Relaxed surfaces of Li2Si2O5 (P2/c)

Miller indices refer to the conventional cell with roughly a = 7.5 Å, b = 6.2 Å, c = 4.8 Å, beta = 108.7°. A slab's termination, or an adsorbate's site, needn't be the most stable one. Unless it was free, the lattice is the bulk crystal's, which may come from another functional.

A (100) slab (8 Li, 20 O and 8 Si atoms), relaxed in r2SCAN:
36
Lattice="4.836 0 0 0 5.9586 0 0 0 26.8323" pbc="T T F"
Li 3.429 2.197 7.188
Li 1.011 3.761 7.188
O 1.594 2.034 7.29
O 4.012 3.925 7.29
O 4.311 0.545 7.932
O 1.893 5.414 7.932
Si 1.074 0.877 8.217
Si 3.492 5.082 8.217
O 1.22 1.227 9.794
O 3.638 4.732 9.794
Si 1.393 0.878 11.365
Si 3.811 5.081 11.365
O 2.985 0.535 11.641
O 0.567 5.424 11.641
O 0.903 2.025 12.327
O 3.321 3.934 12.327
Li 3.828 2.12 12.554
Li 1.41 3.839 12.554
Li 0.843 2.12 14.279
Li 3.261 3.839 14.279
O 3.768 2.025 14.505
O 1.35 3.934 14.505
O 1.686 0.535 15.191
O 4.104 5.424 15.191
Si 3.278 0.878 15.467
Si 0.86 5.081 15.467
O 3.451 1.227 17.038
O 1.033 4.732 17.038
Si 3.597 0.877 18.615
Si 1.179 5.082 18.615
O 0.36 0.545 18.9
O 2.778 5.414 18.9
O 3.077 2.034 19.542
O 0.659 3.925 19.542
Li 1.242 2.197 19.644
Li 3.66 3.761 19.644

A (010) slab (8 Li, 20 O and 8 Si atoms), relaxed in r2SCAN:
36
Lattice="4.836 0 0 -2.253 7.2537 0 0 0 24.2517" pbc="T T F"
O 3.943 2.563 7.146
Li 1.005 2.846 7.128
Li -0.84 4.408 7.128
O 1.058 4.691 7.146
O 3.627 0 7.841
Si 3.456 1.559 8.253
Si 1.545 5.695 8.253
O 1.852 1.802 8.611
O -1.687 5.452 8.611
O 4.267 1.792 9.686
O 0.734 5.461 9.686
Si 1.027 1.554 10.036
Si -0.862 5.699 10.036
O 1.209 0 10.452
O 1.507 2.553 11.158
O -1.342 4.701 11.158
Li 3.428 2.758 11.263
Li 1.573 4.496 11.263
Li 1.01 2.758 12.988
Li -0.845 4.496 12.988
O 3.925 2.553 13.094
O 1.076 4.701 13.094
O 3.627 0 13.8
Si 3.445 1.554 14.215
Si 1.556 5.699 14.215
O 1.849 1.792 14.565
O -1.684 5.461 14.565
O 4.27 1.802 15.641
O 0.731 5.452 15.641
Si 1.038 1.559 15.999
Si -0.873 5.695 15.999
O 1.209 0 16.411
O 1.525 2.563 17.106
Li 3.423 2.846 17.123
Li 1.578 4.408 17.123
O -1.36 4.691 17.106

A (011) slab (12 Li, 30 O and 12 Si atoms), relaxed in r2SCAN:
54
Lattice="7.6741 0 0 1.6277 7.5258 0 0 0 23.9051" pbc="T T F"
Li 8.424 3.748 7.12
O 2.986 6.624 7.129
O 2.269 2.757 7.169
O 8.186 5.546 7.543
Si 4.358 6.637 7.932
Li 5.143 3.427 8.02
Si 1.609 6.514 8.062
O 3.313 0.515 8.304
O 5.09 5.333 8.313
O 7.153 0.493 8.373
O 6.962 3.115 8.446
Si 2.732 2.1 8.504
Li 6.945 4.99 8.822
Si 7.503 1.841 9.212
O 3.889 2.829 9.34
O 2.352 5.987 9.489
O 1.441 1.87 9.566
Li 3.916 4.623 9.944
O 6.793 1.679 10.711
O 7.712 5.483 10.701
Li 5.074 2.656 10.794
Si 1.652 5.727 10.97
Li 2.314 2.488 11.272
O 5.282 4.536 11.268
O 2.333 4.454 11.615
Si 6.466 5.434 11.795
O 1.849 7.071 11.851
Si 7.462 1.091 12.11
O 6.033 6.98 12.054
O 3.921 2.071 12.29
O 0.972 1.989 12.637
Li 3.94 4.037 12.633
Si 4.602 0.798 12.935
Li 1.18 3.869 13.111
O 6.216 1.042 13.204
O 7.136 4.846 13.194
Li 2.338 1.902 13.961
O 4.813 4.655 14.34
O 3.902 0.538 14.416
O 2.365 3.696 14.565
Si 6.425 4.685 14.693
Li 6.983 1.535 15.083
Si 3.523 4.425 15.401
O 6.967 3.411 15.459
O 6.775 6.032 15.532
O 1.164 1.193 15.593
O 2.941 6.011 15.601
Si 4.645 0.011 15.843
Li 1.111 3.098 15.885
Si 3.524 7.414 15.973
O 5.743 0.979 16.362
O 3.985 3.769 16.736
Li 5.504 2.777 16.785
O 4.896 7.428 16.776

A (11-1) slab (12 Li, 30 O and 12 Si atoms), relaxed in r2SCAN:
54
Lattice="7.5955 0 0 1.4345 7.5389 0 0 0 24.7911" pbc="T T F"
Li 4.738 6.232 6.994
O 5.289 4.453 7.334
O 3.384 7.205 7.604
Li 4.437 2.857 7.784
O 2.608 3.059 8.341
O 7.771 4.27 8.367
O 6.383 6.508 8.453
Si 6.206 4.86 8.554
Si 1.704 4.253 8.668
O 7.217 0.259 8.845
Si 2.542 7.168 8.9
O 4.918 1.548 9.144
Si 5.663 0.163 9.299
O 2.318 5.535 9.397
Li 3.105 1.778 9.67
O 5.681 4.445 9.996
O 1.849 0.31 10.229
Li 5.295 2.724 10.643
Li 3.853 4.704 10.552
O 7.086 7.205 10.9
O 3.429 2.987 11.222
Li 5.984 5.588 11.452
Si 3.293 7.309 11.799
O 4.106 5.966 11.913
O 6.466 1.875 12.079
Si 6.397 0.23 12.259
O 1.752 7.185 12.296
Si 2.633 2.599 12.532
O 1.117 3.183 12.495
O 2.564 0.955 12.712
O 6.358 4.402 12.878
Si 7.171 3.059 12.992
Li 4.48 4.78 13.339
O 7.035 7.381 13.569
O 3.378 3.163 13.891
Li 3.735 0.105 14.149
Li 6.612 5.664 14.239
O 7.181 2.519 14.562
O 4.784 5.923 14.795
Li 5.925 1.052 15.121
O 8.146 4.833 15.395
Si 3.367 2.666 15.492
O 4.112 1.281 15.647
O 1.813 2.571 15.946
Si 7.922 3.2 15.891
Si 1.165 6.115 16.124
Si 4.258 5.508 16.237
O 4.081 3.86 16.338
O 2.693 6.098 16.424
O 7.857 7.309 16.451
Li 6.027 7.511 17.007
O 7.081 3.163 17.187
O 5.175 5.915 17.457
Li 5.726 4.136 17.798
